Relaxed point defects in KNbO2 (P63/mmc)

Each is one defect in a periodic cell, named by the atoms that it adds and removes. Nearby atoms may have rearranged, and its site needn't be the most stable one. Unless it was free, the lattice is the bulk crystal's, which may come from another functional.

One Nb vacancy (K24Nb23O48, charge +1), loosely relaxed in r2SCAN:
95
Lattice="9.0294 5.2131 0 0 10.4262 0 0 0 12.8797" pbc="T T T"
K 4.483 2.592 0.008
K 2.978 5.194 0.007
K 4.543 7.805 0.007
K 1.501 7.854 0.008
K 6.046 10.408 0.007
K 7.524 13.069 0.007
K 5.973 5.189 0.061
K 3.055 10.4 0.064
K 9.027 10.479 0.062
O 3 1.74 1.927
O 1.499 4.338 1.928
O 4.496 4.336 1.934
O 7.527 4.352 1.928
O 3.007 6.952 1.92
O 6.025 6.953 1.928
O 9.027 6.952 1.931
O 4.53 9.548 1.935
O 1.497 9.565 1.927
O 7.525 9.551 1.928
O 6.018 12.165 1.921
O 9.026 12.184 1.934
Nb 1.498 0.872 3.218
Nb 2.996 3.471 3.218
Nb 6.013 3.475 3.218
Nb 1.501 6.087 3.218
Nb 4.507 6.082 3.218
Nb 7.524 6.086 3.218
Nb 3.008 8.688 3.218
Nb 6.025 8.684 3.219
Nb 9.025 8.685 3.218
Nb 4.513 11.295 3.218
Nb 7.521 11.3 3.218
Nb 9.025 13.915 3.218
O 3 1.74 4.508
O 1.5 4.338 4.508
O 4.495 4.336 4.502
O 7.527 4.351 4.508
O 3.006 6.952 4.516
O 6.025 6.953 4.509
O 9.027 6.952 4.505
O 4.529 9.548 4.502
O 1.497 9.565 4.508
O 7.525 9.551 4.509
O 6.017 12.165 4.515
O 9.027 12.185 4.502
K 4.483 2.592 6.427
K 2.979 5.195 6.429
K 5.972 5.189 6.375
K 4.543 7.805 6.429
K 1.501 7.855 6.428
K 3.055 10.4 6.372
K 6.046 10.408 6.429
K 9.027 10.479 6.374
K 7.525 13.068 6.429
K 1.459 2.582 6.49
K 9.028 5.265 6.491
K 7.567 7.795 6.49
O 2.904 3.413 8.409
O 5.958 3.457 8.385
O 0.003 3.71 8.364
O 4.465 6.048 8.386
O 7.325 5.965 8.363
O 1.488 6.144 8.384
O 6.122 8.628 8.408
O 3.065 8.671 8.384
O 1.712 11.177 8.361
O 4.557 11.255 8.383
O 7.528 11.355 8.386
O 9.027 14.025 8.41
Nb 4.422 4.296 9.658
Nb 1.416 4.444 9.656
Nb 7.392 4.376 9.656
Nb 5.979 6.824 9.658
Nb 3.006 6.953 9.657
Nb 4.605 9.505 9.657
Nb 1.637 9.587 9.657
Nb 7.611 9.656 9.658
Nb 3.052 12.035 9.658
Nb 6.014 12.164 9.658
Nb 9.025 12.268 9.657
O 2.903 3.414 10.906
O 5.959 3.457 10.93
O 4.465 6.049 10.929
O 1.489 6.144 10.931
O 6.123 8.627 10.906
O 3.065 8.671 10.931
O 4.558 11.254 10.933
O 7.529 11.354 10.93
O 9.027 14.025 10.905
O 0.004 3.71 10.951
O 7.325 5.965 10.952
O 1.713 11.175 10.956
K 1.459 2.581 12.825
K 9.028 5.265 12.825
K 7.567 7.796 12.825

One Nb vacancy (K24Nb23O48, charge -1, atomic moments summing to 1.7 μB), loosely relaxed in r2SCAN:
95
Lattice="9.0294 5.2131 0 0 10.4262 0 0 0 12.8797" pbc="T T T"
K 5.978 5.189 0.026
K 0 5.261 0.027
K 3.049 10.404 0.027
O 2.999 1.741 1.926
O 1.499 4.337 1.927
O 4.499 4.338 1.932
O 7.528 4.352 1.927
O 3.007 6.952 1.922
O 6.025 6.953 1.927
O 9.027 6.952 1.927
O 1.497 9.565 1.926
O 4.526 9.55 1.933
O 7.525 9.55 1.926
O 6.017 12.164 1.922
O 9.027 12.181 1.932
Nb 1.496 0.874 3.218
Nb 2.997 3.473 3.218
Nb 6.013 3.476 3.218
Nb 1.5 6.086 3.218
Nb 4.507 6.083 3.218
Nb 7.524 6.087 3.218
Nb 3.006 8.689 3.218
Nb 6.024 8.685 3.218
Nb 9.024 8.685 3.218
Nb 4.511 11.296 3.218
Nb 7.52 11.298 3.218
Nb 9.025 13.913 3.218
O 2.999 1.741 4.51
O 1.5 4.337 4.509
O 4.499 4.338 4.503
O 7.528 4.352 4.509
O 3.007 6.952 4.514
O 6.025 6.953 4.51
O 9.027 6.952 4.509
O 1.497 9.565 4.51
O 4.526 9.55 4.504
O 7.525 9.551 4.51
O 6.017 12.164 4.514
O 9.027 12.181 4.503
K 2.982 5.198 6.45
K 5.978 5.189 6.409
K 0 5.261 6.409
K 3.048 10.405 6.409
K 7.523 13.064 6.45
K 1.46 2.583 6.539
K 4.487 2.593 6.451
K 9.027 5.263 6.536
K 4.539 7.805 6.452
K 7.563 7.797 6.534
K 1.503 7.851 6.452
K 6.044 10.412 6.452
O 2.956 3.447 8.381
O 5.979 3.456 8.372
O 7.347 5.983 8.357
O 1.502 6.126 8.371
O 4.477 6.055 8.368
O 3.049 8.672 8.371
O 6.076 8.655 8.385
O 9.025 8.892 8.358
O 1.677 11.195 8.357
O 4.547 11.272 8.37
O 7.529 11.342 8.368
O 9.026 13.964 8.382
Nb 4.458 4.312 9.658
Nb 1.439 4.393 9.658
Nb 7.448 4.378 9.658
Nb 6.004 6.865 9.657
Nb 0.001 7.016 9.657
Nb 3.012 6.952 9.657
Nb 4.573 9.527 9.657
Nb 1.581 9.593 9.657
Nb 7.589 9.614 9.657
Nb 3.015 12.082 9.658
Nb 6.019 12.161 9.657
O 2.956 3.447 10.935
O 5.979 3.456 10.943
O 1.502 6.126 10.943
O 4.477 6.056 10.947
O 3.049 8.672 10.944
O 6.076 8.655 10.929
O 4.548 11.272 10.945
O 7.529 11.342 10.946
O 9.026 13.964 10.933
O 7.347 5.983 10.958
O 9.025 8.892 10.957
O 1.677 11.194 10.958
K 1.46 2.583 12.776
K 9.027 5.262 12.779
K 7.563 7.797 12.782
K 4.487 2.593 12.865
K 2.982 5.198 12.866
K 4.539 7.805 12.864
K 1.503 7.851 12.863
K 6.044 10.412 12.863
K 7.523 13.064 12.866

One Nb vacancy (K24Nb23O48, charge -3), loosely relaxed in r2SCAN:
95
Lattice="9.0294 5.2131 0 0 10.4262 0 0 0 12.8797" pbc="T T T"
O 2.998 1.74 1.927
O 1.498 4.336 1.928
O 4.501 4.339 1.933
O 7.528 4.353 1.928
O 3.007 6.953 1.924
O 6.025 6.953 1.928
O 9.027 6.952 1.926
O 7.525 9.55 1.927
O 1.497 9.566 1.927
O 4.523 9.552 1.932
O 6.016 12.164 1.925
O 9.027 12.178 1.933
Nb 1.495 0.874 3.218
Nb 2.997 3.473 3.218
Nb 6.013 3.477 3.218
Nb 1.499 6.085 3.217
Nb 4.509 6.083 3.218
Nb 7.524 6.087 3.218
Nb 3.005 8.691 3.218
Nb 6.022 8.686 3.218
Nb 9.023 8.684 3.218
Nb 4.509 11.296 3.218
Nb 7.52 11.297 3.218
Nb 9.025 13.913 3.218
O 2.998 1.74 4.509
O 1.499 4.336 4.507
O 4.501 4.339 4.503
O 7.528 4.353 4.507
O 3.007 6.952 4.511
O 6.026 6.953 4.508
O 9.027 6.952 4.51
O 7.525 9.55 4.509
O 1.497 9.566 4.509
O 4.523 9.552 4.504
O 6.017 12.164 4.51
O 9.027 12.178 4.503
K 5.981 5.19 6.444
K 0 5.258 6.445
K 3.046 10.406 6.448
K 4.488 2.59 6.475
K 2.978 5.2 6.471
K 4.54 7.802 6.476
K 1.505 7.852 6.476
K 6.047 10.413 6.477
K 7.52 13.067 6.471
K 1.461 2.584 6.586
K 9.026 5.262 6.586
K 7.563 7.797 6.584
O 4.481 6.059 8.348
O 7.527 11.335 8.349
O 2.997 3.47 8.357
O 7.37 5.997 8.352
O 1.511 6.117 8.357
O 3.034 8.671 8.357
O 6.038 8.677 8.368
O 9.025 8.864 8.352
O 1.649 11.211 8.354
O 4.543 11.285 8.358
O 5.991 13.88 8.355
O 9.026 13.918 8.36
Nb 4.485 4.326 9.659
Nb 1.462 4.353 9.657
Nb 7.492 4.376 9.658
Nb 6.022 6.903 9.658
Nb 0.002 6.986 9.658
Nb 3.017 6.951 9.658
Nb 4.545 9.541 9.657
Nb 1.53 9.597 9.657
Nb 7.567 9.577 9.658
Nb 2.987 12.122 9.659
Nb 6.023 12.16 9.658
O 6.038 8.677 10.948
O 2.996 3.471 10.959
O 7.37 5.997 10.964
O 1.512 6.117 10.958
O 4.481 6.06 10.968
O 3.034 8.671 10.958
O 9.025 8.864 10.963
O 1.649 11.21 10.962
O 4.543 11.284 10.957
O 7.527 11.335 10.967
O 5.991 13.88 10.96
O 9.026 13.917 10.955
K 1.461 2.584 12.73
K 9.027 5.262 12.73
K 7.563 7.797 12.731
K 4.487 2.59 12.84
K 2.978 5.199 12.844
K 4.54 7.802 12.839
K 1.505 7.852 12.839
K 6.047 10.413 12.839
K 7.52 13.067 12.844
K 5.981 5.19 12.872
K 0.001 5.258 12.871
K 3.047 10.405 12.868

One Nb vacancy (K24Nb23O48, charge -2, atomic moments summing to 0.8 μB), loosely relaxed in r2SCAN:
95
Lattice="9.0294 5.2131 0 0 10.4262 0 0 0 12.8797" pbc="T T T"
K 5.974 5.188 0.015
K 0.001 5.258 0.008
K 3.049 10.407 0.008
O 2.999 1.741 1.927
O 1.499 4.337 1.927
O 4.497 4.338 1.934
O 7.527 4.352 1.927
O 3.006 6.953 1.923
O 6.024 6.953 1.928
O 9.027 6.952 1.928
O 1.497 9.566 1.927
O 4.525 9.551 1.932
O 7.525 9.55 1.927
O 6.016 12.164 1.924
O 9.026 12.18 1.932
Nb 1.496 0.874 3.218
Nb 2.995 3.473 3.218
Nb 6.012 3.477 3.218
Nb 1.498 6.085 3.218
Nb 4.507 6.083 3.218
Nb 7.523 6.087 3.218
Nb 3.006 8.691 3.218
Nb 6.023 8.686 3.218
Nb 9.024 8.685 3.218
Nb 4.51 11.295 3.218
Nb 7.52 11.297 3.218
Nb 9.024 13.914 3.218
O 2.999 1.741 4.509
O 1.499 4.337 4.509
O 4.498 4.337 4.502
O 7.527 4.352 4.508
O 3.006 6.952 4.512
O 6.024 6.953 4.509
O 9.027 6.952 4.508
O 1.497 9.565 4.509
O 4.525 9.551 4.504
O 7.525 9.55 4.509
O 6.017 12.164 4.512
O 9.027 12.179 4.503
K 5.973 5.188 6.42
K 0.001 5.258 6.428
K 3.048 10.408 6.428
K 4.49 2.592 6.464
K 2.982 5.201 6.463
K 4.537 7.806 6.462
K 1.502 7.853 6.464
K 6.047 10.411 6.464
K 7.522 13.063 6.46
K 1.463 2.583 6.565
K 9.026 5.262 6.556
K 7.562 7.795 6.555
O 7.35 5.982 8.338
O 9.023 8.871 8.349
O 1.659 11.198 8.349
O 2.983 3.462 8.368
O 5.989 3.459 8.364
O 1.506 6.122 8.361
O 4.484 6.064 8.363
O 3.042 8.675 8.361
O 6.052 8.666 8.374
O 4.549 11.279 8.362
O 7.529 11.334 8.361
O 9.022 13.942 8.372
Nb 4.476 4.322 9.658
Nb 1.452 4.367 9.658
Nb 7.473 4.378 9.658
Nb 6.022 6.89 9.657
Nb 0.002 6.999 9.657
Nb 3.01 6.954 9.657
Nb 4.557 9.537 9.657
Nb 1.559 9.597 9.657
Nb 7.587 9.584 9.657
Nb 3.001 12.107 9.658
Nb 6.022 12.164 9.658
O 2.983 3.462 10.947
O 6.052 8.666 10.941
O 9.022 13.942 10.943
O 5.989 3.459 10.951
O 7.35 5.983 10.977
O 1.506 6.122 10.954
O 4.484 6.065 10.952
O 3.042 8.675 10.954
O 9.023 8.872 10.967
O 1.659 11.198 10.966
O 4.549 11.278 10.953
O 7.529 11.334 10.954
K 1.462 2.583 12.75
K 9.025 5.262 12.759
K 7.562 7.796 12.76
K 4.489 2.591 12.852
K 2.981 5.201 12.853
K 4.537 7.806 12.854
K 1.502 7.853 12.851
K 6.047 10.411 12.852
K 7.522 13.063 12.855

One O vacancy (K24Nb24O47, charge -2), loosely relaxed in r2SCAN:
95
Lattice="9.0294 5.2131 0 0 10.4262 0 0 0 12.8797" pbc="T T T"
K 4.517 2.614 0.017
K 3.001 5.206 0.02
K 6.017 5.223 0.018
K 1.498 7.823 0.017
K 4.489 7.832 0.015
K 7.497 7.833 0.012
K 2.994 10.439 0.031
K 6.001 10.441 0.016
K 9.021 10.43 0.015
K 7.529 13.049 0.019
K 0.011 0.051 0.093
K 1.48 2.579 0.075
O 1.482 4.337 1.901
O 4.506 4.339 1.915
O 7.511 4.368 1.907
O 2.999 6.941 1.917
O 0.001 6.963 1.915
O 5.962 6.968 1.896
O 1.544 9.536 1.925
O 4.51 9.56 1.92
O 7.489 9.583 1.893
O 3.06 12.151 1.924
O 6.028 12.174 1.916
Nb 2.999 3.448 3.22
Nb 6.032 3.491 3.218
Nb 1.494 6.062 3.216
Nb 4.5 6.076 3.216
Nb 7.502 6.152 3.171
Nb 8.97 8.649 3.155
Nb 0.015 8.722 3.218
Nb 3.013 8.674 3.231
Nb 6.006 8.691 3.214
Nb 4.535 11.3 3.231
Nb 7.528 11.301 3.213
Nb 1.552 11.285 3.252
O 1.533 4.325 4.518
O 4.524 4.34 4.517
O 0.005 6.944 4.512
O 3.006 6.93 4.522
O 5.997 6.958 4.524
O 9.022 6.955 4.494
O 1.502 9.483 4.547
O 4.52 9.554 4.528
O 7.515 9.561 4.518
O 3.079 12.2 4.549
O 6.042 12.172 4.522
O 7.557 14.748 4.521
K 0.007 0.005 6.398
K 1.505 2.599 6.398
K 4.536 2.619 6.433
K 0.006 5.199 6.398
K 3.017 5.202 6.419
K 6.036 5.214 6.4
K 1.502 7.797 6.432
K 4.505 7.821 6.424
K 7.525 7.818 6.401
K 3 10.431 6.401
K 6.016 10.43 6.421
K 7.538 13.031 6.421
O 1.501 0.873 8.371
O 3.005 3.475 8.371
O 6.024 3.483 8.373
O 1.502 6.078 8.372
O 4.515 6.082 8.368
O 7.525 6.086 8.368
O 3.004 8.694 8.368
O 6.019 8.69 8.367
O 9.028 8.689 8.368
O 4.509 11.298 8.368
O 7.526 11.297 8.368
O 9.028 13.909 8.372
Nb 0 1.74 9.66
Nb 3.01 1.739 9.661
Nb 1.505 4.341 9.663
Nb 4.514 4.345 9.662
Nb 7.529 4.351 9.664
Nb 6.022 6.95 9.658
Nb 0.001 6.955 9.662
Nb 3.012 6.952 9.658
Nb 1.504 9.561 9.661
Nb 4.514 9.559 9.657
Nb 7.528 9.56 9.658
Nb 6.021 12.165 9.658
O 6.018 3.478 10.949
O 1.503 6.085 10.949
O 3.007 8.694 10.947
O 6.016 8.692 10.948
O 4.511 11.297 10.947
O 1.5 0.873 10.952
O 3.001 3.472 10.957
O 4.511 6.084 10.95
O 7.527 6.086 10.954
O -0.001 8.702 10.957
O 9.028 8.687 10.955
O 7.521 11.299 10.951

One O vacancy (K24Nb24O47, charge -1, atomic moments summing to 0.9 μB), loosely relaxed in r2SCAN:
95
Lattice="9.0294 5.2131 0 0 10.4262 0 0 0 12.8797" pbc="T T T"
K 1.492 2.591 0.042
K 4.518 2.61 0.008
K 3.006 5.212 0.011
K 6.015 5.218 0.009
K 1.502 7.825 0.01
K 4.504 7.825 0.01
K 7.519 7.819 0.016
K 3.009 10.43 0.016
K 6.015 10.431 0.011
K 9.026 10.433 0.006
K 7.525 13.043 0.012
K 0.005 0.034 0.059
O 1.488 4.344 1.91
O 4.51 4.344 1.918
O 7.509 4.364 1.92
O 3.001 6.948 1.922
O 5.984 6.957 1.912
O 1.529 9.549 1.927
O 4.514 9.558 1.925
O 7.515 9.565 1.91
O 3.046 12.16 1.924
O 6.025 12.168 1.921
O 9.028 12.171 1.917
Nb 3 3.471 3.211
Nb 6.019 3.483 3.219
Nb 1.495 6.076 3.215
Nb 4.501 6.08 3.218
Nb 7.501 6.121 3.204
Nb 3.01 8.683 3.226
Nb 6.015 8.687 3.211
Nb 9.007 8.661 3.182
Nb 1.535 11.299 3.227
Nb 4.526 11.298 3.225
Nb 7.527 11.296 3.214
Nb 9.027 13.919 3.211
O 3.047 1.771 4.526
O 1.517 4.335 4.51
O 4.515 4.344 4.51
O -0.001 6.949 4.506
O 3.002 6.942 4.515
O 5.999 6.963 4.521
O 9.025 6.951 4.503
O 1.49 9.514 4.523
O 4.519 9.555 4.517
O 7.522 9.552 4.51
O 6.031 12.167 4.515
O 7.54 14.751 4.513
K 0 0.002 6.414
K 1.503 2.604 6.415
K 4.525 2.614 6.434
K 0.002 5.207 6.416
K 3.012 5.209 6.427
K 6.027 5.214 6.415
K 1.5 7.811 6.433
K 4.507 7.822 6.431
K 7.524 7.818 6.419
K 3.002 10.431 6.412
K 6.019 10.427 6.427
K 7.531 13.031 6.428
O 1.503 0.871 8.372
O 0 3.477 8.371
O 3.007 3.476 8.372
O 6.021 3.48 8.372
O 1.503 6.081 8.372
O 4.516 6.082 8.37
O 7.525 6.084 8.371
O 3.007 8.693 8.37
O 6.021 8.689 8.37
O 4.512 11.297 8.369
O 7.526 11.296 8.371
O 9.028 13.906 8.374
Nb 0.002 1.739 9.661
Nb 3.01 1.738 9.661
Nb 1.506 4.344 9.662
Nb 4.515 4.345 9.662
Nb 7.527 4.348 9.663
Nb 0.002 6.954 9.663
Nb 3.012 6.951 9.658
Nb 6.022 6.951 9.66
Nb 1.505 9.561 9.662
Nb 4.517 9.558 9.658
Nb 7.527 9.558 9.66
Nb 6.022 12.166 9.658
O 6.019 3.477 10.949
O 1.505 6.085 10.949
O 4.513 6.085 10.949
O 3.009 8.691 10.947
O 4.514 11.296 10.947
O 7.522 11.299 10.949
O 1.502 0.872 10.954
O 0.001 3.475 10.955
O 3.004 3.474 10.955
O 7.527 6.084 10.955
O -0.001 8.7 10.957
O 6.019 8.69 10.951

One interstitial K atom (K25Nb24O48, charge +1), loosely relaxed in r2SCAN:
97
Lattice="9.0294 5.2131 0 0 10.4262 0 0 0 12.8797" pbc="T T T"
K 1.003 2.896 0.228
K 5.03 2.914 0.236
K 3.001 9.828 0.236
O 3.006 1.74 1.941
O 7.507 4.337 1.944
O 3.008 6.97 1.944
O 7.534 9.552 1.943
O 1.499 4.408 1.982
O 4.515 4.412 1.985
O 8.972 6.924 1.982
O 6.017 6.954 1.969
O 1.447 9.524 1.985
O 4.564 9.526 1.982
O 6.072 12.136 1.983
O 9.026 12.165 1.969
Nb 1.489 0.865 3.247
Nb 3.005 3.49 3.246
Nb 4.518 11.292 3.246
Nb 6.017 3.48 3.266
Nb 1.503 6.1 3.257
Nb 4.506 6.101 3.259
Nb 7.508 6.075 3.257
Nb 3.005 8.688 3.266
Nb 6.03 8.688 3.258
Nb 9.02 8.693 3.264
Nb 7.53 11.286 3.258
Nb 9.01 13.899 3.258
O 3.007 1.74 4.51
O 7.514 4.341 4.536
O 1.508 4.352 4.532
O 4.506 4.353 4.534
O 9.024 6.945 4.532
O 3.007 6.962 4.537
O 6.017 6.953 4.539
O 1.493 9.561 4.534
O 4.521 9.561 4.533
O 7.531 9.554 4.537
O 6.019 12.157 4.533
O 9.026 12.165 4.539
K 1.502 2.609 6.429
K 4.517 2.609 6.429
K 0.004 5.215 6.447
K 3.009 5.23 6.44
K 6.015 5.216 6.447
K 9.015 5.206 6.44
K 1.501 7.823 6.448
K 4.517 7.823 6.447
K 7.525 7.816 6.447
K 3.009 10.424 6.429
K 6.033 10.419 6.439
K 7.523 13.03 6.447
O 1.483 0.856 8.319
O 3.011 3.503 8.319
O 4.539 11.282 8.317
O 6.037 3.486 8.354
O 1.5 6.085 8.36
O 4.522 6.084 8.361
O 7.521 6.087 8.36
O 0.002 8.682 8.361
O 3.01 8.67 8.354
O 6.021 8.681 8.359
O 9.016 8.698 8.353
O 7.532 11.299 8.359
Nb 3.014 12.164 9.537
Nb 1.499 4.349 9.623
Nb 4.529 4.348 9.625
Nb 0.004 6.949 9.647
Nb 3.014 6.934 9.643
Nb 6.024 6.95 9.647
Nb 9.024 6.957 9.623
Nb 1.509 9.546 9.624
Nb 4.518 9.544 9.622
Nb 7.516 9.564 9.642
Nb 6.034 12.17 9.622
Nb 7.542 14.778 9.643
O 1.485 0.858 10.871
O 3.011 3.5 10.87
O 1.502 6.052 10.938
O 4.521 6.053 10.939
O 7.55 6.102 10.938
O 0.029 8.699 10.938
O 3.011 8.663 10.924
O 5.995 8.7 10.937
O 9.009 8.701 10.924
O 4.542 11.28 10.863
O 7.503 11.312 10.938
O 6.044 13.914 10.924
K 3.024 12.157 12.387
K 0.062 0.036 12.871
K 3.01 5.142 12.871
K 6.137 5.325 12.856
K 1.467 7.663 12.855
K 4.55 7.672 12.855
K 7.381 7.869 12.857
K 5.954 10.465 12.87
K 8.916 10.527 12.857
K 7.673 13.076 12.856

One interstitial Nb atom (K24Nb25O48, charge +1), loosely relaxed in r2SCAN:
97
Lattice="9.0294 5.2131 0 0 10.4262 0 0 0 12.8797" pbc="T T T"
K 6.044 5.223 0.014
K 1.519 7.757 0.022
K 4.501 7.761 0.024
K 7.475 7.826 0.036
K 0.022 10.43 0.044
K 5.999 10.43 0.047
K 9.006 10.434 0.013
K 7.574 13.038 0.035
K 3.01 5.092 0.072
O 3.01 2.766 1.266
Nb 3.016 11.366 1.68
O 1.395 4.423 2.017
O 4.625 4.423 2.016
O 7.554 4.364 1.976
O 0.01 6.979 1.975
O 3.009 6.951 1.981
O 6.007 6.978 1.977
O 9.02 6.955 2.042
O 1.61 9.634 1.983
O 4.423 9.632 1.991
O 7.499 9.576 1.981
O 6.03 12.167 2.043
Nb 3.006 3.484 3.216
Nb 6.057 3.513 3.267
Nb 1.485 6.088 3.265
Nb 4.532 6.087 3.265
Nb 7.499 6.107 3.275
Nb 3.011 8.642 3.308
Nb 0.001 8.694 3.274
Nb 6.016 8.694 3.274
Nb 8.995 8.721 3.269
Nb 7.55 11.317 3.277
Nb 1.394 0.862 3.503
Nb 4.637 11.279 3.51
O 1.489 4.349 4.526
O 4.532 4.348 4.526
O 7.538 4.363 4.547
O 3.008 6.917 4.543
O 0.015 6.966 4.54
O 6.007 6.962 4.537
O 7.512 9.573 4.547
O 8.925 7.05 4.609
O 1.517 9.472 4.616
O 4.504 9.467 4.62
O 6.129 12.27 4.61
O 3.015 1.767 4.696
K 1.48 2.634 6.505
K 4.544 2.635 6.507
K 3.01 5.182 6.452
K 6.03 5.207 6.454
K 9.025 5.219 6.485
K 1.511 7.769 6.489
K 4.51 7.765 6.49
K 7.479 7.835 6.493
K 3.011 10.398 6.518
K 6.027 10.432 6.488
K 9.021 10.422 6.455
K 7.573 13.051 6.495
O 3.012 3.466 8.377
O 1.495 6.036 8.371
O 4.528 6.035 8.371
O 7.519 6.077 8.372
O 3.011 8.63 8.353
O 0.012 8.667 8.373
O 6.011 8.667 8.372
O 9.001 8.694 8.368
O 1.497 11.284 8.362
O 4.526 11.284 8.364
O 7.533 11.29 8.372
O 6.052 13.907 8.371
Nb 3.014 6.874 9.632
Nb 9.015 6.948 9.637
Nb 1.505 9.519 9.622
Nb 4.523 9.517 9.623
Nb 3.013 12.15 9.634
Nb 6.043 12.16 9.639
Nb 1.496 4.32 9.656
Nb 4.531 4.321 9.657
Nb 0.006 6.928 9.672
Nb 6.021 6.929 9.671
Nb 7.499 9.557 9.651
Nb 7.558 14.771 9.653
O 1.469 0.85 10.894
O 3.01 3.443 10.931
O 3.012 8.528 10.859
O 8.945 8.716 10.9
O 4.552 11.275 10.896
O 6.108 13.929 10.898
O 1.51 6.041 10.958
O 4.512 6.042 10.959
O 7.543 6.082 10.961
O 0.03 8.679 10.96
O 5.994 8.68 10.961
O 7.509 11.293 10.962
K 3.004 10.192 12.364
K 1.247 2.637 12.644
K 4.772 13.067 12.641

One interstitial Nb atom (K24Nb25O48, charge -1), loosely relaxed in r2SCAN:
97
Lattice="9.0294 5.2131 0 0 10.4262 0 0 0 12.8797" pbc="T T T"
K 3.017 5.269 0.039
K 6.034 10.41 0.02
K 4.673 2.698 0.101
K 0.026 5.17 0.055
K 7.56 7.794 0.097
K 1.475 7.87 0.085
K 4.508 7.852 0.075
K 3.066 10.492 0.054
O 6.657 3.921 1.311
Nb 8.237 4.949 1.716
O 0.303 1.735 1.752
O 1.513 4.341 1.953
O 4.378 4.389 2.02
O 0.017 6.909 2.03
O 2.982 6.96 1.974
O 4.496 9.541 1.955
O 7.516 9.521 1.951
O 1.429 9.631 1.951
O 6.009 12.031 1.993
O 3.068 12.174 1.975
O 6.013 6.893 2.078
Nb 0.001 3.426 3.224
Nb 6.012 13.889 3.222
Nb 1.54 0.906 3.257
Nb 2.997 3.474 3.272
Nb 1.5 6.035 3.276
Nb 4.461 6.078 3.303
Nb 2.993 8.691 3.266
Nb 5.997 8.679 3.273
Nb 7.514 11.243 3.258
Nb 4.519 11.275 3.263
Nb 0.047 8.589 3.452
Nb 7.388 6.053 3.623
O 1.492 4.309 4.548
O 7.529 9.521 4.535
O 4.497 9.561 4.545
O 6.025 12.13 4.542
O 0.073 1.74 4.594
O 4.487 4.329 4.573
O 2.968 6.957 4.563
O 1.545 9.611 4.594
O 9.004 12.007 4.604
O 3.03 12.169 4.551
O 5.808 7.073 4.664
O 7.498 14.651 4.745
K 1.549 2.625 6.449
K 3.004 5.233 6.434
K 1.489 7.825 6.448
K 7.524 7.824 6.448
K 6.038 10.403 6.424
K 4.555 13.038 6.43
K 0.012 5.159 6.464
K 5.977 5.229 6.478
K 4.443 7.875 6.504
K 0.027 10.433 6.492
K 3.048 10.458 6.451
K 7.524 12.95 6.501
O 1.567 0.906 8.338
O 3.06 3.522 8.349
O 0.034 3.493 8.366
O 1.518 6.099 8.367
O 4.509 6.124 8.36
O 7.545 6.11 8.351
O 0.028 8.694 8.363
O 3.023 8.726 8.377
O 6.037 8.712 8.373
O 4.58 11.311 8.361
O 7.55 11.268 8.381
O 6.052 13.917 8.366
Nb 0.051 1.774 9.612
Nb 3.097 1.79 9.611
Nb 4.552 4.382 9.635
Nb 7.557 4.366 9.629
Nb 0.028 6.951 9.648
Nb 3.008 6.99 9.65
Nb 6.033 6.983 9.632
Nb 1.553 9.588 9.625
Nb 1.544 4.368 9.658
Nb 7.557 9.546 9.661
Nb 4.548 9.583 9.672
Nb 6.064 12.177 9.655
O 1.669 0.969 10.833
O 3.089 3.522 10.922
O 6.065 3.505 10.916
O 7.543 6.139 10.879
O 4.465 6.155 10.887
O 0.043 8.688 10.894
O 7.557 11.242 10.916
O 0.043 3.466 10.951
O 1.516 6.108 10.961
O 3.017 8.731 10.964
O 6.043 8.682 10.963
O 4.557 11.339 10.95
K 0.242 0.17 12.384
K 5.89 5.42 12.63
K 7.643 12.844 12.739
K 1.69 2.701 12.846

One interstitial Nb atom (K24Nb25O48, charge -3), loosely relaxed in r2SCAN:
97
Lattice="9.0294 5.2131 0 0 10.4262 0 0 0 12.8797" pbc="T T T"
K 0.004 5.192 0.046
K 6.027 10.416 0.032
K 3.019 10.487 0.044
K 4.607 2.673 0.074
K 3.013 5.285 0.061
K 7.553 7.767 0.139
K 1.433 7.87 0.078
K 4.463 7.86 0.055
K 7.523 13.037 0.09
Nb 8.754 5.125 1.637
O 0.513 1.903 1.733
O 6.881 4.382 1.864
O 7.512 9.521 1.931
O 1.528 4.35 1.958
O 4.383 4.328 2.013
O 0.038 6.854 2.01
O 2.973 6.935 2.003
O 5.835 6.945 2.022
O 1.741 9.527 1.97
O 4.524 9.537 1.973
O 6.009 12.103 1.975
O 3.119 12.159 1.986
Nb 0.008 3.395 3.193
Nb 1.602 11.323 3.247
Nb 2.993 3.453 3.296
Nb 1.486 6.01 3.3
Nb 4.416 6.068 3.327
Nb 3.044 8.668 3.314
Nb 5.995 8.656 3.275
Nb 7.522 11.232 3.259
Nb 4.541 11.264 3.289
Nb 5.941 13.837 3.312
Nb 7.248 5.985 3.357
Nb 0.147 8.557 3.356
O 8.985 6.906 4.491
O 7.533 9.49 4.525
O 1.47 4.274 4.569
O 4.449 4.308 4.619
O 2.962 6.929 4.619
O 1.577 9.599 4.6
O 4.534 9.551 4.589
O 8.978 11.959 4.624
O 6.026 12.094 4.584
O 3.076 12.174 4.621
O 7.535 14.612 4.587
O 5.832 7.066 4.674
K 1.488 2.577 6.412
K 6.014 5.214 6.405
K 9.021 5.207 6.394
K 1.463 7.819 6.431
K 7.519 7.806 6.414
K 6.062 10.39 6.433
K 2.979 5.212 6.451
K 4.441 7.86 6.506
K 3.047 10.437 6.46
K 9.028 10.354 6.468
K 4.553 13.028 6.463
K 7.525 12.977 6.457
O 1.537 0.891 8.322
O 3.034 3.515 8.333
O 4.502 6.113 8.349
O 7.525 6.108 8.328
O 0.004 8.69 8.345
O 0.006 3.498 8.365
O 6.044 3.493 8.354
O 1.505 6.099 8.369
O 3.008 8.708 8.378
O 6.025 8.723 8.373
O 4.583 11.302 8.357
O 7.54 11.281 8.385
Nb 0.029 1.778 9.602
Nb 3.099 1.789 9.587
Nb 4.542 4.383 9.626
Nb 7.534 4.363 9.612
Nb 0.011 6.949 9.649
Nb 6.001 6.99 9.616
Nb 1.525 9.578 9.618
Nb 1.526 4.365 9.651
Nb 3.007 6.978 9.658
Nb 4.53 9.587 9.67
Nb 7.539 9.564 9.677
Nb 6.056 12.182 9.661
O 1.692 0.982 10.809
O 7.436 6.157 10.836
O 0.017 3.466 10.945
O 3.087 3.529 10.903
O 6.05 3.512 10.926
O 4.494 6.129 10.913
O 0 8.642 10.874
O 1.51 6.097 10.957
O 2.994 8.727 10.953
O 6.024 8.687 10.962
O 4.542 11.339 10.95
O 7.543 11.306 10.964
K 0.113 0.179 12.189
K 1.696 2.717 12.766
K 5.947 5.33 12.794
